Relaxed structures from a DFT study of interstitial Mo in GaN (P63mc)

They can include metastable forms and reference structures, such as a clean host or a free molecule. Learned potentials proposed many of the starting structures, and made any amorphous part.

A periodic cell (Ga78MoN78, charge +4, net moment 2 μB), relaxed in HSE06:
157
Lattice="11.1438 -2.7574 5.1846 -1.592 -8.2721 10.3692 6.3679 -5.5148 -10.3692" pbc="T T T"
N 7.954 -6.455 -8.419
Ga 6.355 -7.368 -7.779
N 4.639 -4.666 -5.891
N 12.742 -7.369 -5.827
N 6.368 -7.344 -5.822
N 9.543 -7.335 -5.829
Ga 6.378 -9.194 -5.176
Ga 9.538 -9.181 -5.182
Ga 4.745 -6.491 -5.195
Ga 7.958 -6.463 -5.171
Ga 11.157 -6.476 -5.191
N 3.197 -3.672 -3.254
N 6.486 -3.626 -3.344
N 6.377 -9.202 -3.219
N 9.549 -9.205 -3.226
N 12.731 -9.197 -3.236
N 15.912 -9.215 -3.246
N 7.958 -6.473 -3.225
N 4.788 -6.428 -3.246
N 11.12 -6.428 -3.246
Ga 15.839 -7.385 -2.672
Ga 4.784 -10.107 -2.577
Ga 7.962 -10.117 -2.575
Ga 11.147 -10.11 -2.598
Ga 14.316 -10.116 -2.597
Ga 6.348 -7.387 -2.584
Ga 9.564 -7.385 -2.582
Ga 12.716 -7.362 -2.603
Ga 4.733 -4.619 -2.609
Ga 7.906 -4.776 -2.431
N 11.142 -10.11 -0.651
N 12.695 -7.36 -0.652
N 4.792 -4.58 -0.679
N 3.178 -1.85 -0.652
N 6.376 -12.869 -0.583
N 4.777 -10.101 -0.621
N 7.958 -10.12 -0.591
N 14.306 -10.136 -0.647
N 9.543 -7.357 -0.636
N 3.175 -7.346 -0.647
N 6.363 -7.345 -0.634
N 7.958 -4.603 -0.576
N 11.138 -4.594 -0.639
Ga 7.971 -11.957 -0.007
Ga 14.335 -11.962 0.002
Ga 4.757 -11.938 -0.02
Ga 11.176 -11.938 -0.039
Ga 3.187 -9.177 0.002
Ga 6.354 -9.18 -0.013
Ga 9.567 -9.192 -0.008
Ga 12.729 -9.195 -0.007
Ga 7.962 -6.468 0.034
Ga 4.761 -6.424 -0.018
Ga 11.126 -6.437 0.008
Ga 14.247 -6.43 -0.015
Ga 3.177 -3.683 -0.009
Ga 6.354 -3.678 0.031
Ga 9.571 -3.675 0.037
Ga 1.585 -0.947 -0.014
N 11.216 -11.929 1.904
N 12.737 -9.188 1.947
N 1.591 -6.433 1.949
N 4.755 -6.41 1.931
N 3.18 -3.677 1.94
N 4.727 -11.94 1.967
N 14.352 -11.945 1.95
N 3.171 -9.181 1.964
N 6.339 -9.156 1.966
N 9.559 -9.186 1.962
N 7.975 -6.434 1.963
N 11.148 -6.433 1.955
N 6.371 -3.694 1.958
N 9.556 -3.676 1.969
N 7.984 -11.965 2.126
Ga 9.748 -12.976 2.442
Ga 6.271 -12.917 2.472
Ga 7.942 -10.013 2.495
Ga 6.351 -7.281 2.538
Ga 12.783 -12.862 2.602
Ga 4.751 -10.091 2.56
Ga 11.157 -10.108 2.589
Ga 14.32 -10.111 2.587
Ga 12.733 -7.357 2.59
Ga 3.179 -7.338 2.588
Ga 9.567 -7.342 2.604
Ga 1.596 -4.598 2.592
Ga 4.764 -4.582 2.593
Ga 7.969 -4.593 2.596
Ga 11.145 -4.599 2.598
Ga 3.183 -1.855 2.587
Ga 6.387 -1.872 2.602
Ga 8.118 -12.077 4.231
N 9.703 -12.958 4.427
N 12.756 -12.858 4.547
N 1.587 -10.111 4.543
N 11.111 -10.117 4.543
N 3.189 -7.351 4.549
N 12.735 -7.359 4.538
N 6.355 -7.207 4.497
N 1.594 -4.595 4.548
N 4.762 -4.561 4.544
N 7.968 -4.582 4.541
N 11.141 -4.608 4.545
N 14.326 -15.623 4.556
N 6.346 -12.842 4.575
N 7.854 -10.152 4.611
N 4.797 -10.123 4.57
N 9.538 -7.377 4.555
Ga 4.544 -12.021 4.964
Ga 6.274 -8.935 5.068
Ga 12.726 -14.7 5.165
Ga 11.179 -11.944 5.184
Ga 3.145 -9.172 5.194
Ga 9.56 -9.19 5.221
Ga 12.729 -9.19 5.181
Ga 1.592 -6.426 5.197
Ga 4.729 -6.366 5.189
Ga 7.994 -6.389 5.185
Ga 11.148 -6.443 5.184
Ga 6.374 -3.68 5.183
Ga 9.557 -3.678 5.171
Mo 6.642 -11.201 6.092
N 12.695 -14.694 7.118
N 11.12 -11.941 7.132
N 6.407 -9.264 7.093
N 3.173 -9.183 7.144
N 4.783 -6.456 7.139
N 7.969 -6.448 7.13
N 11.154 -6.433 7.135
N 9.587 -9.168 7.158
N 1.594 -6.435 7.159
N 7.937 -11.866 7.276
Ga 9.592 -12.9 7.795
Ga 12.724 -12.867 7.77
Ga 1.57 -10.113 7.774
Ga 11.174 -10.107 7.797
Ga 4.715 -10.048 7.838
Ga 0.009 -7.356 7.806
Ga 3.176 -7.338 7.792
Ga 6.386 -7.318 7.779
Ga 9.58 -7.32 7.793
Ga 8.094 -9.97 7.975
N 4.791 -10.119 9.735
N 11.148 -10.107 9.745
N 6.38 -7.378 9.707
N 9.563 -7.352 9.741
N 7.977 -10.084 9.838
N 3.19 -7.36 9.763
Ga 3.171 -9.222 10.346
Ga 11.137 -11.939 10.381
Ga 6.361 -9.18 10.417
Ga 9.596 -9.165 10.438
N 11.14 -11.944 12.332
N 3.197 -9.259 12.281
N 6.366 -9.188 12.348
N 9.568 -9.189 12.372
Ga 7.966 -10.112 12.973

A periodic cell (Ga78MoN78, charge +2, net moment 2 μB), relaxed in HSE06:
157
Lattice="11.1438 -2.7574 5.1846 -1.592 -8.2721 10.3692 6.3679 -5.5148 -10.3692" pbc="T T T"
N 7.952 -6.45 -8.425
Ga 6.359 -7.364 -7.779
N 4.612 -4.679 -5.89
N 6.352 -7.366 -5.822
N 12.744 -7.366 -5.829
N 9.538 -7.333 -5.828
Ga 6.369 -9.204 -5.178
Ga 9.534 -9.176 -5.182
Ga 4.735 -6.502 -5.189
Ga 7.937 -6.459 -5.167
Ga 11.158 -6.481 -5.186
N 6.394 -3.695 -3.272
N 6.373 -9.203 -3.223
N 9.548 -9.199 -3.229
N 12.732 -9.192 -3.238
N 15.914 -9.212 -3.248
N 7.952 -6.462 -3.22
N 4.774 -6.444 -3.24
N 11.125 -6.425 -3.245
N 3.189 -3.681 -3.245
Ga 15.859 -7.378 -2.663
Ga 4.782 -10.11 -2.582
Ga 7.961 -10.117 -2.579
Ga 11.145 -10.108 -2.6
Ga 14.317 -10.115 -2.599
Ga 6.354 -7.376 -2.586
Ga 9.554 -7.369 -2.59
Ga 12.714 -7.353 -2.603
Ga 4.76 -4.617 -2.599
Ga 7.953 -4.708 -2.457
N 11.14 -10.112 -0.653
N 12.69 -7.362 -0.651
N 4.777 -4.59 -0.658
N 3.181 -1.848 -0.651
N 6.378 -12.865 -0.604
N 4.782 -10.106 -0.629
N 7.96 -10.117 -0.609
N 14.297 -10.143 -0.649
N 3.18 -7.355 -0.642
N 6.36 -7.352 -0.633
N 9.541 -7.354 -0.642
N 7.943 -4.615 -0.559
N 11.15 -4.596 -0.635
Ga 7.966 -11.951 0.019
Ga 14.326 -11.97 -0.002
Ga 4.768 -11.942 -0.013
Ga 11.166 -11.943 -0.034
Ga 3.199 -9.187 0.009
Ga 6.361 -9.186 -0.007
Ga 9.562 -9.188 -0.011
Ga 12.724 -9.197 -0.007
Ga 7.957 -6.46 0.026
Ga 4.763 -6.427 -0.014
Ga 11.122 -6.431 0.002
Ga 14.243 -6.435 -0.006
Ga 3.179 -3.681 -0.006
Ga 6.353 -3.684 0.023
Ga 9.561 -3.679 0.011
Ga 1.593 -0.932 -0.011
N 14.342 -11.953 1.949
N 11.193 -11.934 1.912
N 9.568 -9.179 1.945
N 12.738 -9.191 1.947
N 4.756 -6.413 1.935
N 3.177 -3.674 1.947
N 4.741 -11.947 1.956
N 3.187 -9.193 1.972
N 6.35 -9.165 1.961
N 1.596 -6.436 1.953
N 7.975 -6.434 1.962
N 11.15 -6.431 1.953
N 6.364 -3.685 1.962
N 9.558 -3.674 1.96
N 7.976 -11.956 2.064
Ga 6.305 -12.903 2.53
Ga 9.668 -12.931 2.458
Ga 7.963 -10.037 2.533
Ga 6.356 -7.294 2.535
Ga 12.763 -12.866 2.595
Ga 4.774 -10.112 2.586
Ga 11.153 -10.107 2.586
Ga 14.32 -10.119 2.59
Ga 12.734 -7.357 2.591
Ga 3.184 -7.349 2.591
Ga 9.567 -7.343 2.6
Ga 1.594 -4.598 2.593
Ga 4.763 -4.582 2.593
Ga 7.968 -4.589 2.585
Ga 11.147 -4.594 2.59
Ga 6.376 -1.857 2.595
Ga 3.178 -1.844 2.585
N 9.722 -12.961 4.429
N 14.33 -15.619 4.548
N 6.265 -12.905 4.515
N 12.766 -12.861 4.545
Ga 8.152 -12.057 4.546
N 1.601 -10.115 4.547
N 11.135 -10.111 4.543
N 7.947 -10.003 4.518
N 3.194 -7.36 4.55
N 12.737 -7.357 4.542
N 6.354 -7.175 4.489
N 1.593 -4.6 4.548
N 4.758 -4.556 4.545
N 7.972 -4.568 4.535
N 11.15 -4.595 4.541
N 4.831 -10.144 4.589
N 9.56 -7.341 4.551
Ga 4.523 -12.086 5.056
Ga 6.361 -8.91 5.06
Ga 12.732 -14.702 5.167
Ga 11.2 -11.938 5.188
Ga 3.182 -9.191 5.198
Ga 9.574 -9.165 5.207
Ga 12.738 -9.189 5.183
Ga 1.594 -6.436 5.193
Ga 4.731 -6.366 5.19
Ga 8.001 -6.376 5.179
Ga 11.157 -6.427 5.184
Ga 6.374 -3.677 5.179
Ga 9.563 -3.671 5.168
Mo 6.572 -11.15 5.963
N 12.703 -14.698 7.118
N 11.135 -11.946 7.133
N 3.179 -9.189 7.145
N 6.396 -9.214 7.101
N 4.78 -6.445 7.139
N 7.968 -6.44 7.127
N 11.151 -6.435 7.137
N 9.577 -9.179 7.154
N 1.597 -6.436 7.15
N 7.908 -11.919 7.356
Ga 9.544 -12.863 7.775
Ga 12.729 -12.87 7.775
Ga 1.58 -10.118 7.771
Ga 4.737 -10.092 7.806
Ga 11.164 -10.11 7.788
Ga 0.011 -7.355 7.798
Ga 3.181 -7.346 7.788
Ga 6.383 -7.34 7.769
Ga 9.568 -7.337 7.786
Ga 8.057 -10.05 7.919
N 4.788 -10.123 9.729
N 11.15 -10.111 9.74
N 6.371 -7.374 9.708
N 9.556 -7.358 9.737
N 7.974 -10.084 9.818
N 3.186 -7.358 9.753
Ga 3.179 -9.216 10.344
Ga 11.143 -11.946 10.375
Ga 6.361 -9.187 10.398
Ga 9.581 -9.178 10.417
N 11.147 -11.945 12.328
N 3.19 -9.238 12.286
N 6.364 -9.19 12.339
N 9.567 -9.191 12.357
Ga 7.965 -10.111 12.963

A periodic cell (Ga78MoN78, charge +1, net moment 1 μB), relaxed in HSE06:
157
Lattice="11.1438 -2.7574 5.1846 -1.592 -8.2721 10.3692 6.3679 -5.5148 -10.3692" pbc="T T T"
N 7.926 -6.451 -8.367
Ga 6.337 -7.367 -7.774
N 6.357 -7.353 -5.828
N 9.551 -7.358 -5.796
N 12.738 -7.36 -5.821
N 4.772 -4.599 -5.827
Ga 6.358 -9.187 -5.197
Ga 4.77 -6.434 -5.185
Ga 7.95 -6.442 -5.187
Ga 11.149 -6.437 -5.182
N 6.352 -9.177 -3.247
N 9.567 -9.184 -3.241
N 12.732 -9.192 -3.232
N 15.904 -9.193 -3.24
N 4.769 -6.431 -3.234
N 7.958 -6.442 -3.236
N 11.149 -6.431 -3.231
N 3.182 -3.682 -3.233
N 6.367 -3.696 -3.24
Ga 7.957 -10.062 -2.66
Ga 4.775 -10.105 -2.594
Ga 11.148 -10.11 -2.592
Ga 14.317 -10.116 -2.592
Ga 12.735 -7.354 -2.595
Ga 15.901 -7.356 -2.592
Ga 6.36 -7.342 -2.599
Ga 9.557 -7.345 -2.605
Ga 4.772 -4.598 -2.594
Ga 7.967 -4.607 -2.606
N 7.958 -9.937 -0.701
N 9.568 -7.33 -0.654
N 7.982 -4.618 -0.654
N 3.177 -1.883 -0.651
N 6.32 -12.848 -0.649
N 4.77 -10.099 -0.638
N 11.152 -10.102 -0.639
N 14.328 -10.112 -0.641
N 3.179 -7.351 -0.639
N 12.744 -7.353 -0.644
N 6.357 -7.322 -0.646
N 4.777 -4.594 -0.64
N 11.156 -4.591 -0.638
Ga 7.961 -11.679 -0.163
Ga 1.353 -1.054 -0.161
Ga 4.747 -11.934 0.01
Ga 11.174 -11.936 0.01
Ga 14.338 -11.945 -0.001
Ga 12.746 -9.186 -0.001
Ga 6.326 -9.133 0.003
Ga 9.596 -9.138 -0.001
Ga 4.764 -6.428 -0.001
Ga 7.97 -6.441 -0.008
Ga 11.158 -6.429 -0.018
Ga 14.329 -6.436 -0.003
Ga 3.176 -3.701 0.008
Ga 6.398 -3.74 -0.003
Mo 7.962 -13.785 0.764
N 6.362 -9.185 1.95
N 9.556 -9.191 1.945
N 11.14 -6.453 1.934
N 7.959 -6.439 1.946
N 6.366 -3.685 1.943
N 9.532 -3.672 1.932
N 9.582 -14.721 2.015
N 4.749 -11.934 1.959
N 7.962 -11.92 2.018
N 11.17 -11.936 1.959
N 14.332 -11.946 1.952
N 3.179 -9.186 1.958
N 12.739 -9.189 1.952
N 1.59 -6.438 1.956
N 4.772 -6.438 1.952
N 3.178 -3.703 1.957
Ga 11.103 -4.62 2.52
Ga 12.752 -12.868 2.597
Ga 6.303 -12.831 2.646
Ga 4.767 -10.097 2.597
Ga 7.96 -10.086 2.599
Ga 11.152 -10.1 2.596
Ga 14.327 -10.109 2.592
Ga 3.181 -7.351 2.597
Ga 9.546 -7.358 2.587
Ga 12.734 -7.356 2.589
Ga 6.365 -7.347 2.589
Ga 1.58 -4.608 2.596
Ga 4.779 -4.607 2.591
Ga 7.953 -4.605 2.585
Ga 3.183 -1.909 2.645
Ga 6.393 -1.854 2.601
Ga 9.619 -12.83 2.654
N 14.314 -15.629 4.545
N 12.736 -12.868 4.549
N 7.957 -10.114 4.544
N 11.142 -10.115 4.547
N 6.361 -7.355 4.539
N 9.525 -7.382 4.538
N 12.723 -7.362 4.545
N 10.988 -4.685 4.48
N 4.768 -4.6 4.541
N 7.922 -4.608 4.536
N 6.36 -12.869 4.575
N 9.562 -12.863 4.584
N 1.598 -10.11 4.557
N 4.776 -10.112 4.552
N 3.185 -7.353 4.555
N 1.588 -4.594 4.551
Ga 12.727 -14.702 5.188
Ga 4.764 -11.954 5.185
Ga 7.958 -11.948 5.186
Ga 11.155 -11.944 5.205
Ga 14.319 -11.942 5.189
Ga 3.187 -9.191 5.186
Ga 6.373 -9.188 5.172
Ga 9.546 -9.21 5.187
Ga 12.731 -9.2 5.187
Ga 11.108 -6.5 5.186
Ga 1.598 -6.431 5.188
Ga 4.778 -6.435 5.181
Ga 7.948 -6.443 5.181
Ga 3.186 -3.684 5.184
Ga 6.349 -3.681 5.186
Ga 9.475 -3.674 5.184
N 12.729 -14.702 7.139
N 7.962 -11.951 7.14
N 6.389 -9.187 7.121
N 9.56 -9.197 7.137
N 4.785 -6.432 7.136
N 7.959 -6.436 7.133
N 11.135 -6.444 7.133
N 11.15 -11.946 7.152
N 3.196 -9.198 7.155
N 1.594 -6.421 7.157
Ga 4.819 -10.133 7.709
Ga 9.557 -12.867 7.774
Ga 12.738 -12.868 7.785
Ga 1.591 -10.123 7.761
Ga 7.973 -10.114 7.769
Ga 11.148 -10.111 7.784
Ga 6.373 -7.354 7.774
Ga 9.543 -7.362 7.775
Ga -0.01 -7.347 7.763
Ga 3.199 -7.346 7.763
N 4.929 -10.196 9.667
N 7.998 -10.114 9.721
N 11.159 -10.109 9.74
N 6.384 -7.356 9.729
N 9.553 -7.356 9.725
N 3.232 -7.329 9.719
Ga 3.42 -9.325 10.209
Ga 7.965 -11.95 10.349
Ga 11.15 -11.947 10.368
Ga 6.443 -9.186 10.371
Ga 9.571 -9.189 10.367
N 11.132 -11.955 12.337
N 6.378 -9.191 12.318
N 9.55 -9.186 12.322
Ga 7.964 -10.114 12.96
